Relaxed structures from a DFT study of S at the coincidence interface of Cu(111) with Ti-terminated TiN(111)

They can include metastable forms and reference structures, such as a clean host or a free molecule. Learned potentials proposed many of the starting structures, and made any amorphous part.

A periodic cell (Cu83N27STi36), relaxed in r2SCAN with the first 30 atoms held:
147
Lattice="7.5849 4.3791 0 -7.5849 4.3791 0 0 0 24.2582" pbc="T T T"
N 0.834 1.48 19.421
N -1.695 2.94 19.379
N 3.362 2.94 19.379
N -4.223 4.399 19.422
N 0.834 4.399 19.422
N 5.89 4.399 19.422
N -1.695 5.859 19.421
N 3.362 5.859 19.421
N 0.834 7.319 19.379
Ti -2.522 1.507 20.564
Ti 2.535 1.507 20.564
Ti -0.041 2.94 20.564
Ti 5.016 2.94 20.564
Ti -2.522 4.372 20.564
Ti 2.535 4.372 20.564
Ti 0.006 5.886 20.564
Ti 2.488 7.319 20.564
Ti 0.006 8.751 20.564
Cu -0.501 0.865 22.843
Cu -4.088 2.943 22.843
Cu -1.695 2.94 22.771
Cu 0.969 2.943 22.843
Cu 3.362 2.94 22.771
Cu -5.552 5.01 22.843
Cu -0.495 5.01 22.843
Cu 4.561 5.01 22.843
Cu -3.029 5.244 22.843
Cu 2.027 5.244 22.843
Cu -1.56 7.322 22.843
Cu 0.834 7.319 22.771
Cu -2.932 2.188 0.647
Cu -0.419 2.24 0.647
Cu 2.123 2.187 0.647
Cu -6.777 4.39 0.65
Cu -4.218 4.4 0.65
Cu -1.721 4.391 0.648
Cu 3.335 4.392 0.648
Cu 5.893 4.399 0.65
Cu -2.946 6.619 0.648
Cu -0.404 6.567 0.649
Cu 2.11 6.619 0.649
Cu 0.838 4.399 0.65
Cu -1.683 1.479 2.707
Cu 0.839 1.479 2.701
Cu -5.481 3.676 2.708
Cu -2.957 3.665 2.708
Cu -0.425 3.674 2.707
Cu 2.101 3.664 2.708
Cu 4.63 3.673 2.707
Cu -4.211 5.86 2.707
Cu -1.687 5.855 2.701
Cu 0.846 5.858 2.709
Cu 3.371 5.859 2.701
Cu -0.43 8.044 2.709
Cu -0.419 0.747 4.767
Cu -4.217 2.939 4.768
Cu -1.686 2.94 4.757
Cu 0.843 2.942 4.763
Cu 3.371 2.941 4.765
Cu -5.481 5.135 4.76
Cu -2.952 5.128 4.763
Cu -0.419 5.132 4.766
Cu 2.114 5.13 4.761
Cu 4.639 5.128 4.763
Cu -1.688 7.312 4.761
Cu 0.843 7.32 4.761
Cu -2.95 2.216 6.811
Cu -0.416 2.205 6.81
Cu 2.109 2.222 6.828
Cu -6.726 4.399 6.83
Cu -4.225 4.409 6.816
Cu -1.674 4.406 6.811
Cu 0.863 4.412 6.816
Cu 3.386 4.4 6.828
Cu 5.906 4.383 6.815
Cu -2.95 6.583 6.828
Cu -0.419 6.602 6.83
Cu 2.104 6.583 6.829
Cu -1.711 1.471 8.824
Cu -0.387 3.648 8.824
Cu -2.936 3.708 8.826
Cu 0.85 1.486 8.881
Cu -5.453 3.626 8.904
Cu 4.657 3.633 8.893
Cu 2.137 3.705 8.895
Cu -4.246 5.867 8.893
Cu -1.679 5.86 8.882
Cu 0.801 5.87 8.905
Cu 3.381 5.861 8.881
Cu -0.385 8.092 8.905
Cu -0.512 0.903 10.957
Cu 1.033 2.938 10.963
Cu -4.033 2.961 10.958
Cu -5.554 5.014 10.962
Cu -0.486 4.969 10.952
Cu 4.547 4.976 10.954
Cu -3.023 5.298 10.959
Cu 2.058 5.269 10.966
Cu -1.532 7.31 10.97
Cu 3.377 2.943 11.059
Cu 0.849 7.323 11.076
S -1.69 2.941 11.438
Ti -2.52 1.502 13.279
Ti 2.534 1.499 13.254
Ti -0.037 2.936 13.281
Ti 5.025 2.936 13.254
Ti -2.523 4.369 13.28
Ti 2.532 4.374 13.255
Ti 0.013 5.897 13.275
Ti 2.477 7.312 13.277
Ti 0.018 8.737 13.276
N -0.847 1.472 14.431
N -3.385 2.936 14.431
N 1.682 2.937 14.423
N -5.899 4.408 14.424
N -0.848 4.402 14.429
N 4.204 4.393 14.421
N 1.684 5.844 14.425
N -3.381 5.859 14.422
N -0.864 7.317 14.426
Ti 0.836 1.475 15.643
Ti 3.364 2.937 15.644
Ti -4.225 4.397 15.642
Ti 0.836 4.4 15.642
Ti 5.894 4.395 15.642
Ti -1.692 5.859 15.642
Ti 3.36 5.857 15.643
Ti -1.693 2.938 15.67
Ti 0.835 7.316 15.658
N -0.009 0.019 16.918
N -2.537 1.478 16.917
N 2.521 1.48 16.914
N -5.064 2.938 16.918
N -0.008 2.938 16.917
N 5.046 2.938 16.915
N -2.537 4.398 16.917
N 2.52 4.396 16.914
N -0.009 5.857 16.918
Ti -0.849 1.474 18.189
Ti -3.386 2.939 18.188
Ti 1.67 2.939 18.185
Ti -5.906 4.403 18.186
Ti -0.848 4.404 18.188
Ti 4.208 4.404 18.185
Ti -3.378 5.853 18.186
Ti 1.679 5.854 18.187
Ti -0.857 7.319 18.186

A periodic cell (Cu83N27STi36), relaxed in r2SCAN with the first 30 atoms held:
147
Lattice="7.5849 4.3791 0 -7.5849 4.3791 0 0 0 24.2582" pbc="T T T"
N 0.834 1.48 19.421
N -1.695 2.94 19.379
N 3.362 2.94 19.379
N -4.223 4.399 19.422
N 0.834 4.399 19.422
N 5.89 4.399 19.422
N -1.695 5.859 19.421
N 3.362 5.859 19.421
N 0.834 7.319 19.379
Ti -2.522 1.507 20.564
Ti 2.535 1.507 20.564
Ti -0.041 2.94 20.564
Ti 5.016 2.94 20.564
Ti -2.522 4.372 20.564
Ti 2.535 4.372 20.564
Ti 0.006 5.886 20.564
Ti 2.488 7.319 20.564
Ti 0.006 8.751 20.564
Cu -0.501 0.865 22.843
Cu -4.088 2.943 22.843
Cu -1.695 2.94 22.771
Cu 0.969 2.943 22.843
Cu 3.362 2.94 22.771
Cu -5.552 5.01 22.843
Cu -0.495 5.01 22.843
Cu 4.561 5.01 22.843
Cu -3.029 5.244 22.843
Cu 2.027 5.244 22.843
Cu -1.56 7.322 22.843
Cu 0.834 7.319 22.771
Cu -2.949 2.187 0.65
Cu 2.107 2.19 0.649
Cu -6.793 4.394 0.645
Cu -1.736 4.392 0.647
Cu 3.32 4.393 0.648
Cu -2.962 6.62 0.649
Cu 2.094 6.621 0.648
Cu -0.434 2.242 0.651
Cu -4.235 4.401 0.653
Cu 0.823 4.401 0.654
Cu 5.879 4.401 0.652
Cu -0.421 6.569 0.652
Cu -1.713 1.482 2.713
Cu 0.812 1.483 2.704
Cu -5.514 3.679 2.709
Cu -2.985 3.665 2.707
Cu -0.455 3.677 2.713
Cu 2.072 3.668 2.713
Cu 4.602 3.677 2.709
Cu -4.24 5.864 2.707
Cu -1.715 5.858 2.704
Cu 0.818 5.861 2.711
Cu 3.338 5.859 2.703
Cu -0.455 8.05 2.709
Cu -0.461 0.757 4.768
Cu -4.26 2.942 4.76
Cu -1.728 2.946 4.766
Cu 0.802 2.946 4.772
Cu 3.33 2.944 4.768
Cu -5.517 5.139 4.766
Cu -2.991 5.133 4.757
Cu -0.457 5.136 4.776
Cu 2.066 5.131 4.775
Cu 4.591 5.132 4.768
Cu -1.724 7.323 4.759
Cu 0.801 7.323 4.762
Cu -3.007 2.219 6.818
Cu -0.475 2.221 6.826
Cu 2.058 2.222 6.834
Cu -6.782 4.401 6.81
Cu -4.258 4.401 6.822
Cu -1.735 4.414 6.813
Cu 3.324 4.401 6.835
Cu 5.854 4.41 6.825
Cu -2.993 6.592 6.812
Cu -0.47 6.609 6.834
Cu 2.05 6.593 6.825
Cu 0.796 4.406 6.852
Cu -1.766 1.508 8.882
Cu 0.768 1.475 8.851
Cu -5.525 3.655 8.879
Cu -2.979 3.69 8.88
Cu -0.493 3.663 8.878
Cu 2.048 3.683 8.917
Cu 4.6 3.659 8.869
Cu -4.278 5.863 8.862
Cu -1.741 5.873 8.879
Cu 0.751 5.875 8.909
Cu 3.305 5.862 8.871
Cu -0.448 8.089 8.893
Cu -4.178 2.962 10.935
Cu -5.606 5.034 10.932
Cu 4.53 5.094 10.944
Cu -0.575 0.839 10.959
Cu 3.537 2.944 11.02
Cu -0.587 5.059 10.956
Cu -3.055 5.183 10.951
Cu 2.006 5.3 10.974
Cu -1.61 7.328 10.967
Cu -1.783 2.945 11.05
Cu 0.777 7.342 11.066
S 1.401 2.975 11.421
Ti -0.038 2.934 13.241
Ti -2.504 1.495 13.261
Ti 2.535 1.508 13.269
Ti 5.035 2.934 13.291
Ti -2.501 4.378 13.261
Ti 2.535 4.363 13.277
Ti 0.008 5.883 13.273
Ti 2.49 7.311 13.252
Ti 0.005 8.751 13.273
N -0.839 1.465 14.432
N -3.382 2.936 14.405
N -5.899 4.404 14.417
N -0.837 4.408 14.43
N 4.22 4.4 14.424
N 1.686 5.847 14.422
N -3.367 5.851 14.423
N -0.851 7.316 14.429
N 1.672 2.935 14.459
Ti 0.837 1.474 15.648
Ti -1.691 2.938 15.644
Ti -4.215 4.398 15.634
Ti 0.836 4.4 15.648
Ti 5.894 4.395 15.647
Ti -1.691 5.857 15.647
Ti 3.37 5.856 15.637
Ti 0.846 7.317 15.647
Ti 3.375 2.937 15.662
N -0.005 0.018 16.917
N -2.533 1.481 16.914
N 2.523 1.477 16.915
N -5.06 2.938 16.913
N -0.007 2.938 16.916
N 5.051 2.938 16.92
N -2.535 4.395 16.914
N 2.522 4.399 16.916
N -0.004 5.858 16.916
Ti -0.849 1.476 18.187
Ti -3.385 2.939 18.185
Ti 1.672 2.938 18.186
Ti -5.904 4.402 18.187
Ti -0.849 4.402 18.186
Ti 4.207 4.404 18.188
Ti -3.377 5.853 18.188
Ti 1.681 5.854 18.187
Ti -0.855 7.317 18.186

A periodic cell (Cu84N27STi36), relaxed in r2SCAN with the first 30 atoms held:
148
Lattice="7.5849 4.3791 0 -7.5849 4.3791 0 0 0 24.2582" pbc="T T T"
N 0.834 1.48 19.421
N -1.695 2.94 19.379
N 3.362 2.94 19.379
N -4.223 4.399 19.422
N 0.834 4.399 19.422
N 5.89 4.399 19.422
N -1.695 5.859 19.421
N 3.362 5.859 19.421
N 0.834 7.319 19.379
Ti -2.522 1.507 20.564
Ti 2.535 1.507 20.564
Ti -0.041 2.94 20.564
Ti 5.016 2.94 20.564
Ti -2.522 4.372 20.564
Ti 2.535 4.372 20.564
Ti 0.006 5.886 20.564
Ti 2.488 7.319 20.564
Ti 0.006 8.751 20.564
Cu -0.501 0.865 22.843
Cu -4.088 2.943 22.843
Cu -1.695 2.94 22.771
Cu 0.969 2.943 22.843
Cu 3.362 2.94 22.771
Cu -5.552 5.01 22.843
Cu -0.495 5.01 22.843
Cu 4.561 5.01 22.843
Cu -3.029 5.244 22.843
Cu 2.027 5.244 22.843
Cu -1.56 7.322 22.843
Cu 0.834 7.319 22.771
Cu -2.936 2.185 0.642
Cu -0.421 2.239 0.645
Cu 2.118 2.186 0.645
Cu -6.782 4.393 0.645
Cu -4.222 4.399 0.648
Cu -1.725 4.389 0.643
Cu 0.833 4.401 0.648
Cu 3.33 4.391 0.642
Cu 5.889 4.398 0.648
Cu -2.952 6.619 0.642
Cu -0.407 6.568 0.642
Cu 2.106 6.62 0.643
Cu -1.688 1.477 2.701
Cu 0.833 1.478 2.703
Cu -5.49 3.677 2.701
Cu -2.96 3.66 2.7
Cu -0.431 3.672 2.701
Cu 2.089 3.663 2.701
Cu 4.617 3.672 2.7
Cu -4.222 5.857 2.701
Cu -1.696 5.857 2.685
Cu 0.839 5.865 2.7
Cu 3.361 5.857 2.687
Cu -0.436 8.047 2.701
Cu -4.224 2.937 4.744
Cu -2.959 5.124 4.74
Cu -0.428 5.132 4.739
Cu 2.097 5.13 4.744
Cu 4.623 5.13 4.744
Cu -1.701 7.319 4.74
Cu -0.428 0.749 4.769
Cu -1.686 2.931 4.755
Cu 0.83 2.935 4.77
Cu 3.347 2.936 4.755
Cu -5.49 5.133 4.769
Cu 0.835 7.333 4.754
Cu -2.964 2.212 6.796
Cu -4.219 4.391 6.802
Cu -1.683 4.39 6.778
Cu 0.843 4.408 6.801
Cu 3.366 4.406 6.796
Cu 5.881 4.403 6.802
Cu -2.971 6.587 6.777
Cu -0.425 6.604 6.777
Cu 2.102 6.585 6.795
Cu -0.424 2.197 6.852
Cu 2.084 2.214 6.853
Cu -6.741 4.413 6.852
Cu 4.611 3.644 8.841
Cu -2.927 3.672 8.844
Cu -0.386 3.683 8.843
Cu -4.232 5.818 8.844
Cu -1.694 5.861 8.76
Cu 0.821 5.888 8.84
Cu -0.462 8.082 8.844
Cu -1.754 1.514 8.875
Cu -5.483 3.604 8.873
Cu 2.156 3.707 8.875
Cu 3.364 5.861 8.87
Cu 0.836 1.481 9.01
Cu -0.461 5.283 10.85
Cu -2.811 5.091 10.858
Cu -1.803 7.224 10.854
Cu -1.147 0.683 11.049
Cu 3.308 2.581 11.039
Cu -3.618 2.706 11.044
Cu -1.356 3.083 11.037
Cu 1.124 3.605 11.046
Cu -5.054 4.539 11.047
Cu 4.129 4.724 11.043
Cu 2.001 5.764 11.043
Cu 0.551 7.545 11.035
S 0.844 1.48 11.52
Ti 5.023 2.949 13.245
Ti -2.536 4.366 13.246
Ti 0.018 5.87 13.244
Ti 0.008 0.012 13.316
Ti -2.548 1.491 13.265
Ti 2.518 1.491 13.32
Ti -0.02 2.924 13.317
Ti 2.54 4.399 13.265
Ti 2.515 7.296 13.264
N -0.851 1.472 14.448
N -3.384 2.94 14.43
N 1.674 2.938 14.448
N -5.904 4.397 14.448
N -0.856 4.416 14.413
N 4.212 4.398 14.429
N 1.677 5.85 14.429
N -3.359 5.851 14.415
N -0.864 7.301 14.413
Ti -4.219 4.394 15.647
Ti 0.836 4.401 15.645
Ti 5.888 4.396 15.646
Ti -1.693 5.856 15.632
Ti 3.363 5.856 15.646
Ti 0.835 1.478 15.685
Ti -1.697 2.939 15.653
Ti 3.367 2.94 15.654
Ti 0.836 7.312 15.653
N -0.01 0.015 16.923
N -2.536 1.478 16.918
N 2.524 1.479 16.922
N -5.065 2.938 16.919
N -0.011 2.941 16.922
N 5.05 2.936 16.915
N -2.535 4.4 16.915
N 2.519 4.398 16.919
N -0.011 5.857 16.915
Ti -0.851 1.474 18.192
Ti -3.385 2.939 18.187
Ti 1.672 2.941 18.191
Ti -5.905 4.401 18.191
Ti -0.849 4.402 18.187
Ti 4.207 4.403 18.187
Ti -3.378 5.854 18.187
Ti 1.679 5.854 18.187
Ti -0.857 7.318 18.186

A periodic cell (Cu84N27STi36), relaxed in r2SCAN with the first 30 atoms held:
148
Lattice="7.5849 4.3791 0 -7.5849 4.3791 0 0 0 24.2582" pbc="T T T"
N 0.834 1.48 19.421
N -1.695 2.94 19.379
N 3.362 2.94 19.379
N -4.223 4.399 19.422
N 0.834 4.399 19.422
N 5.89 4.399 19.422
N -1.695 5.859 19.421
N 3.362 5.859 19.421
N 0.834 7.319 19.379
Ti -2.522 1.507 20.564
Ti 2.535 1.507 20.564
Ti -0.041 2.94 20.564
Ti 5.016 2.94 20.564
Ti -2.522 4.372 20.564
Ti 2.535 4.372 20.564
Ti 0.006 5.886 20.564
Ti 2.488 7.319 20.564
Ti 0.006 8.751 20.564
Cu -0.501 0.865 22.843
Cu -4.088 2.943 22.843
Cu -1.695 2.94 22.771
Cu 0.969 2.943 22.843
Cu 3.362 2.94 22.771
Cu -5.552 5.01 22.843
Cu -0.495 5.01 22.843
Cu 4.561 5.01 22.843
Cu -3.029 5.244 22.843
Cu 2.027 5.244 22.843
Cu -1.56 7.322 22.843
Cu 0.834 7.319 22.771
Cu -2.916 2.175 0.632
Cu -0.4 2.229 0.641
Cu 2.143 2.175 0.635
Cu -6.761 4.38 0.641
Cu -4.203 4.386 0.642
Cu -1.704 4.379 0.64
Cu 0.856 4.389 0.644
Cu 3.353 4.376 0.641
Cu 5.912 4.387 0.642
Cu -2.925 6.606 0.639
Cu -0.385 6.554 0.639
Cu 2.127 6.606 0.639
Cu -1.652 1.459 2.683
Cu 0.872 1.462 2.687
Cu -5.454 3.649 2.687
Cu -2.926 3.64 2.689
Cu 2.134 3.64 2.695
Cu 4.669 3.646 2.694
Cu -0.39 3.658 2.692
Cu -4.176 5.834 2.684
Cu -1.65 5.834 2.69
Cu 0.879 5.837 2.698
Cu 3.4 5.831 2.681
Cu -0.396 8.021 2.695
Cu -0.381 0.724 4.733
Cu -4.172 2.9 4.731
Cu -1.63 2.913 4.721
Cu 3.425 2.898 4.732
Cu -5.433 5.094 4.723
Cu -2.896 5.095 4.735
Cu 2.156 5.09 4.747
Cu 4.688 5.09 4.727
Cu 0.888 7.286 4.748
Cu 0.887 2.916 4.753
Cu -0.363 5.104 4.76
Cu -1.626 7.281 4.758
Cu -2.86 2.168 6.741
Cu -0.363 2.167 6.798
Cu 2.175 2.164 6.762
Cu -1.604 4.35 6.783
Cu 3.459 4.343 6.77
Cu -6.701 4.37 6.77
Cu -4.149 4.359 6.761
Cu 0.914 4.366 6.843
Cu 5.962 4.356 6.812
Cu -2.864 6.549 6.799
Cu -0.335 6.548 6.848
Cu 2.162 6.539 6.79
Cu 3.484 5.836 8.734
Cu 0.954 1.447 8.817
Cu -5.459 3.647 8.759
Cu -2.869 3.585 8.774
Cu 2.268 3.626 8.799
Cu -1.587 5.742 8.837
Cu -4.112 5.821 8.796
Cu -1.598 1.408 8.889
Cu -0.308 3.541 8.886
Cu 4.736 3.622 8.921
Cu -0.384 8.002 8.897
Cu 0.924 5.794 8.986
Cu -4.366 2.988 10.786
Cu -2.933 4.885 10.819
Cu -5.309 5.19 10.846
Cu -2.084 2.567 11.033
Cu 3.85 2.696 11.048
Cu 3.666 5.036 11.02
Cu 0.739 7.794 11.04
Cu 0.044 1.558 11.084
Cu 1.592 3.266 11.073
Cu -0.554 4.366 11.11
Cu 5.891 4.441 11.089
Cu -1.317 6.58 11.096
S 1.508 5.648 11.42
Ti 2.501 1.516 13.249
Ti -2.51 4.395 13.243
Ti 2.495 7.303 13.248
Ti -0.031 0.023 13.289
Ti -0.031 2.939 13.301
Ti 5.047 2.963 13.289
Ti 2.506 4.392 13.313
Ti 5.04 5.847 13.284
Ti -0.005 5.87 13.299
N -0.866 1.481 14.445
N -3.39 2.943 14.408
N -5.914 4.405 14.408
N -0.859 4.403 14.449
N -3.385 5.858 14.403
N 1.66 2.938 14.45
N 4.199 4.403 14.451
N 1.674 5.864 14.475
N -0.858 7.33 14.453
Ti -4.228 4.403 15.625
Ti 0.834 1.481 15.651
Ti -1.708 2.946 15.654
Ti 3.357 2.935 15.658
Ti 0.824 4.397 15.668
Ti 5.884 4.404 15.664
Ti -1.704 5.859 15.65
Ti 3.36 5.865 15.662
Ti 0.831 7.329 15.665
N -0.012 0.022 16.924
N -2.541 1.484 16.925
N 2.518 1.477 16.917
N -5.067 2.945 16.917
N -0.016 2.938 16.924
N 5.042 2.939 16.924
N -2.545 4.403 16.915
N 2.518 4.4 16.924
N -0.013 5.863 16.923
Ti -0.851 1.476 18.191
Ti -3.389 2.942 18.188
Ti 1.67 2.939 18.191
Ti -5.906 4.404 18.188
Ti -0.853 4.405 18.191
Ti 4.205 4.403 18.192
Ti -3.381 5.853 18.188
Ti 1.677 5.855 18.192
Ti -0.86 7.318 18.192

A periodic cell (Cu84N27STi36), relaxed in r2SCAN with the first 30 atoms held:
148
Lattice="7.5849 4.3791 0 -7.5849 4.3791 0 0 0 24.2582" pbc="T T T"
N 0.834 1.48 19.421
N -1.695 2.94 19.379
N 3.362 2.94 19.379
N -4.223 4.399 19.422
N 0.834 4.399 19.422
N 5.89 4.399 19.422
N -1.695 5.859 19.421
N 3.362 5.859 19.421
N 0.834 7.319 19.379
Ti -2.522 1.507 20.564
Ti 2.535 1.507 20.564
Ti -0.041 2.94 20.564
Ti 5.016 2.94 20.564
Ti -2.522 4.372 20.564
Ti 2.535 4.372 20.564
Ti 0.006 5.886 20.564
Ti 2.488 7.319 20.564
Ti 0.006 8.751 20.564
Cu -0.501 0.865 22.843
Cu -4.088 2.943 22.843
Cu -1.695 2.94 22.771
Cu 0.969 2.943 22.843
Cu 3.362 2.94 22.771
Cu -5.552 5.01 22.843
Cu -0.495 5.01 22.843
Cu 4.561 5.01 22.843
Cu -3.029 5.244 22.843
Cu 2.027 5.244 22.843
Cu -1.56 7.322 22.843
Cu 0.834 7.319 22.771
Cu -2.934 2.188 0.639
Cu -0.418 2.239 0.64
Cu 2.123 2.186 0.64
Cu -6.781 4.39 0.64
Cu -4.221 4.399 0.649
Cu -1.725 4.39 0.64
Cu 0.835 4.399 0.64
Cu 3.333 4.394 0.64
Cu 5.892 4.4 0.642
Cu -2.95 6.62 0.64
Cu -0.409 6.565 0.64
Cu 2.107 6.621 0.639
Cu -1.684 1.48 2.691
Cu 0.842 1.476 2.689
Cu -5.488 3.674 2.698
Cu -2.96 3.664 2.699
Cu -0.429 3.673 2.687
Cu 2.096 3.667 2.687
Cu 4.626 3.677 2.691
Cu -4.214 5.86 2.699
Cu -1.697 5.855 2.689
Cu 0.839 5.859 2.686
Cu 3.364 5.864 2.689
Cu -0.435 8.042 2.692
Cu -0.421 0.747 4.74
Cu -1.683 2.942 4.735
Cu 0.842 2.941 4.735
Cu 3.362 2.948 4.735
Cu -0.427 5.126 4.734
Cu 2.099 5.133 4.734
Cu 4.633 5.137 4.739
Cu -1.698 7.317 4.74
Cu 0.833 7.314 4.735
Cu -4.222 2.948 4.758
Cu -5.474 5.128 4.757
Cu -2.961 5.124 4.759
Cu -2.932 2.242 6.784
Cu -0.411 2.206 6.778
Cu 2.103 2.217 6.792
Cu -6.728 4.371 6.784
Cu -1.681 4.4 6.792
Cu 0.841 4.402 6.795
Cu 3.368 4.414 6.777
Cu 5.898 4.401 6.791
Cu -2.986 6.594 6.785
Cu -0.434 6.584 6.777
Cu 2.101 6.587 6.792
Cu -4.215 4.401 6.876
Cu 0.841 1.399 8.781
Cu -1.669 1.502 8.823
Cu -0.4 3.644 8.849
Cu 2.118 3.706 8.848
Cu 4.609 3.676 8.825
Cu -1.758 5.905 8.78
Cu 0.807 5.855 8.848
Cu 3.443 5.902 8.78
Cu -0.414 8.026 8.825
Cu -5.456 3.572 8.926
Cu -2.876 3.743 8.928
Cu -4.313 5.892 8.926
Cu -0.466 0.679 10.887
Cu 1.095 2.432 10.892
Cu 4.726 5.128 10.883
Cu -0.998 5.169 10.891
Cu 2.426 5.592 10.89
Cu -1.726 7.398 10.889
Cu -1.496 2.826 11.032
Cu 3.375 3.168 11.034
Cu 0.647 7.204 11.033
Cu -3.814 3.074 11.062
Cu -5.567 4.708 11.063
Cu -3.278 5.412 11.064
S 0.834 4.403 11.623
Ti -2.529 1.508 13.254
Ti 2.548 1.483 13.27
Ti -0.022 2.93 13.317
Ti 5.02 2.926 13.254
Ti -5.082 2.955 13.271
Ti -7.568 4.373 13.253
Ti -2.543 4.37 13.27
Ti 2.533 4.385 13.319
Ti -0.005 5.872 13.32
N -0.857 1.452 14.426
N -3.387 2.932 14.433
N 1.676 2.938 14.446
N -5.907 4.406 14.432
N -0.848 4.397 14.445
N 4.232 4.403 14.425
N -3.371 5.85 14.433
N 1.677 5.854 14.446
N -0.869 7.335 14.427
Ti 0.838 1.476 15.649
Ti -4.221 4.397 15.648
Ti 5.892 4.397 15.641
Ti -1.696 5.855 15.65
Ti 3.364 5.86 15.649
Ti -1.697 2.938 15.658
Ti 3.366 2.935 15.658
Ti 0.835 4.397 15.679
Ti 0.836 7.32 15.657
N -0.01 0.019 16.919
N -2.536 1.477 16.919
N 2.521 1.479 16.921
N -5.065 2.938 16.921
N -0.011 2.935 16.924
N 5.05 2.939 16.919
N -2.537 4.397 16.921
N 2.523 4.397 16.924
N -0.009 5.861 16.924
Ti -0.849 1.475 18.189
Ti -3.385 2.939 18.188
Ti 1.671 2.937 18.192
Ti -5.906 4.404 18.188
Ti -0.85 4.403 18.192
Ti 4.206 4.403 18.189
Ti -3.378 5.854 18.188
Ti 1.68 5.855 18.192
Ti -0.857 7.318 18.189

A periodic cell (Cu83N27STi36), relaxed in r2SCAN with the first 30 atoms held:
147
Lattice="7.5849 4.3791 0 -7.5849 4.3791 0 0 0 24.2582" pbc="T T T"
N 0.834 1.48 19.421
N -1.695 2.94 19.379
N 3.362 2.94 19.379
N -4.223 4.399 19.422
N 0.834 4.399 19.422
N 5.89 4.399 19.422
N -1.695 5.859 19.421
N 3.362 5.859 19.421
N 0.834 7.319 19.379
Ti -2.522 1.507 20.564
Ti 2.535 1.507 20.564
Ti -0.041 2.94 20.564
Ti 5.016 2.94 20.564
Ti -2.522 4.372 20.564
Ti 2.535 4.372 20.564
Ti 0.006 5.886 20.564
Ti 2.488 7.319 20.564
Ti 0.006 8.751 20.564
Cu -0.501 0.865 22.843
Cu -4.088 2.943 22.843
Cu -1.695 2.94 22.771
Cu 0.969 2.943 22.843
Cu 3.362 2.94 22.771
Cu -5.552 5.01 22.843
Cu -0.495 5.01 22.843
Cu 4.561 5.01 22.843
Cu -3.029 5.244 22.843
Cu 2.027 5.244 22.843
Cu -1.56 7.322 22.843
Cu 0.834 7.319 22.771
Cu -2.928 2.179 0.648
Cu 2.128 2.179 0.648
Cu -6.774 4.383 0.65
Cu -0.413 2.231 0.651
Cu -4.214 4.392 0.654
Cu -1.716 4.382 0.651
Cu 0.842 4.391 0.654
Cu 3.34 4.383 0.651
Cu 5.899 4.391 0.653
Cu -2.941 6.609 0.652
Cu -0.4 6.559 0.65
Cu 2.115 6.609 0.651
Cu -1.673 1.465 2.712
Cu 0.851 1.464 2.707
Cu -2.946 3.648 2.713
Cu 2.109 3.648 2.713
Cu -5.473 3.66 2.706
Cu -0.416 3.659 2.712
Cu 4.641 3.66 2.706
Cu -4.202 5.846 2.709
Cu -1.676 5.841 2.707
Cu 0.855 5.844 2.713
Cu 3.379 5.843 2.706
Cu -0.418 8.03 2.713
Cu -0.402 0.728 4.772
Cu -4.205 2.917 4.768
Cu -1.669 2.919 4.769
Cu 0.862 2.918 4.775
Cu 3.395 2.92 4.766
Cu -5.457 5.107 4.769
Cu -2.937 5.108 4.762
Cu -0.402 5.109 4.773
Cu 2.129 5.107 4.768
Cu 4.651 5.108 4.769
Cu -1.67 7.3 4.767
Cu 0.86 7.301 4.766
Cu -2.941 2.184 6.817
Cu -0.398 2.173 6.812
Cu 2.151 2.18 6.817
Cu -6.705 4.374 6.829
Cu -4.183 4.364 6.839
Cu -1.669 4.384 6.807
Cu 0.878 4.382 6.823
Cu 3.4 4.363 6.834
Cu 5.925 4.376 6.833
Cu 2.124 6.55 6.83
Cu -2.917 6.552 6.829
Cu -0.398 6.575 6.823
Cu -1.7 1.425 8.9
Cu 0.914 1.399 8.905
Cu -5.428 3.604 8.9
Cu 2.188 3.649 8.921
Cu 4.674 3.611 8.899
Cu -2.908 3.654 8.903
Cu -4.191 5.827 8.9
Cu 3.406 5.822 8.889
Cu -1.661 5.855 8.889
Cu 0.862 5.862 8.902
Cu -0.37 8.023 8.901
S -0.305 3.442 9.015
Cu -0.449 0.765 10.975
Cu -4.047 2.883 10.98
Cu -0.412 4.939 10.982
Cu -5.484 4.952 10.985
Cu 4.635 4.969 10.974
Cu -2.966 5.193 10.968
Cu 2.118 5.215 10.97
Cu -1.521 7.228 10.985
Cu 1.05 2.845 11.062
Cu -1.655 2.867 11.123
Cu 3.431 2.9 11.065
Cu 0.875 7.265 11.065
Ti -2.527 1.511 13.264
Ti 2.532 1.51 13.263
Ti -0.042 2.943 13.295
Ti 5.019 2.945 13.268
Ti -2.523 4.371 13.267
Ti 2.533 4.367 13.259
Ti -0.001 5.89 13.253
Ti 2.487 7.321 13.267
Ti 0.011 8.75 13.268
N -0.85 1.47 14.426
N -3.393 2.941 14.425
N 1.665 2.942 14.431
N -5.903 4.41 14.425
N -0.85 4.414 14.427
N 4.207 4.409 14.423
N 1.678 5.85 14.417
N -3.377 5.853 14.421
N -0.863 7.321 14.425
Ti 0.834 1.479 15.647
Ti 3.359 2.941 15.649
Ti -4.224 4.401 15.642
Ti 0.833 4.404 15.645
Ti 5.89 4.402 15.642
Ti -1.695 5.861 15.642
Ti 3.36 5.86 15.64
Ti 0.833 7.319 15.647
Ti -1.698 2.941 15.654
N -0.01 0.02 16.915
N -2.539 1.48 16.915
N 2.519 1.481 16.916
N -5.067 2.94 16.915
N -0.01 2.941 16.917
N 5.046 2.941 16.915
N -2.539 4.401 16.916
N 2.518 4.4 16.914
N -0.01 5.861 16.915
Ti -0.851 1.476 18.188
Ti -3.386 2.939 18.186
Ti 1.671 2.94 18.187
Ti -5.906 4.404 18.186
Ti -0.85 4.404 18.187
Ti 4.206 4.404 18.185
Ti -3.379 5.855 18.186
Ti 1.678 5.855 18.186
Ti -0.857 7.319 18.186
